Relaxed point defects in Sc3SbTe2 (R-3m)

Each is one defect in a periodic cell, named by the atoms that it adds and removes. Nearby atoms may have rearranged, and its site needn't be the most stable one. Unless it was free, the lattice is the bulk crystal's, which may come from another functional.

One Sc vacancy (Sb8Sc23Te16), relaxed in r2SCAN+rVV10:
47
Lattice="-10.3642 3.5903 0 -2.0728 -10.7708 0 6.2185 8.3773 10.1983" pbc="T T T"
Sc -6.219 -3.59 0
Sc -2.075 -3.59 0.003
Sc -8.287 0.009 0.001
Sc -4.147 0.004 0.004
Te -10.377 -5.997 1.677
Te -6.218 -5.983 1.719
Te -2.081 -5.989 1.712
Te -8.293 -2.392 1.714
Te -4.147 -2.39 1.717
Te 0.001 -2.38 1.686
Te -6.215 1.198 1.725
Te -2.057 1.189 1.69
Sc 0.011 0 3.444
Sc -0.002 -7.235 3.475
Sc -6.209 -3.581 3.501
Sc -2.043 -3.588 3.478
Sc -8.332 0.008 3.486
Sc -4.105 0.028 3.493
Sc -2.086 3.549 3.495
Sc -6.252 3.634 3.488
Sb -0.009 -4.823 5.087
Sb -6.215 -1.169 5.089
Sb -2.039 -1.207 5.088
Sb 2.073 -1.197 5.099
Sb -4.18 2.404 5.11
Sb -0.004 2.366 5.11
Sb -6.209 6.019 5.111
Sb -2.073 5.984 5.099
Sc -4.132 -2.353 6.703
Sc 0.033 -2.437 6.71
Sc -2.113 1.169 6.705
Sc 2.114 1.189 6.712
Sc -4.176 4.785 6.721
Sc -0.01 4.778 6.697
Sc -6.216 8.431 6.723
Sc -6.229 1.197 6.754
Te -4.162 0.007 8.508
Te -0.004 -0.001 8.473
Te -6.219 3.576 8.512
Te -2.071 3.586 8.482
Te 2.074 3.588 8.484
Te -4.138 7.186 8.486
Te -0.001 7.18 8.48
Te 4.159 7.193 8.521
Sc -2.072 1.193 10.195
Sc 2.068 1.188 10.197
Sc -4.143 4.786 10.195
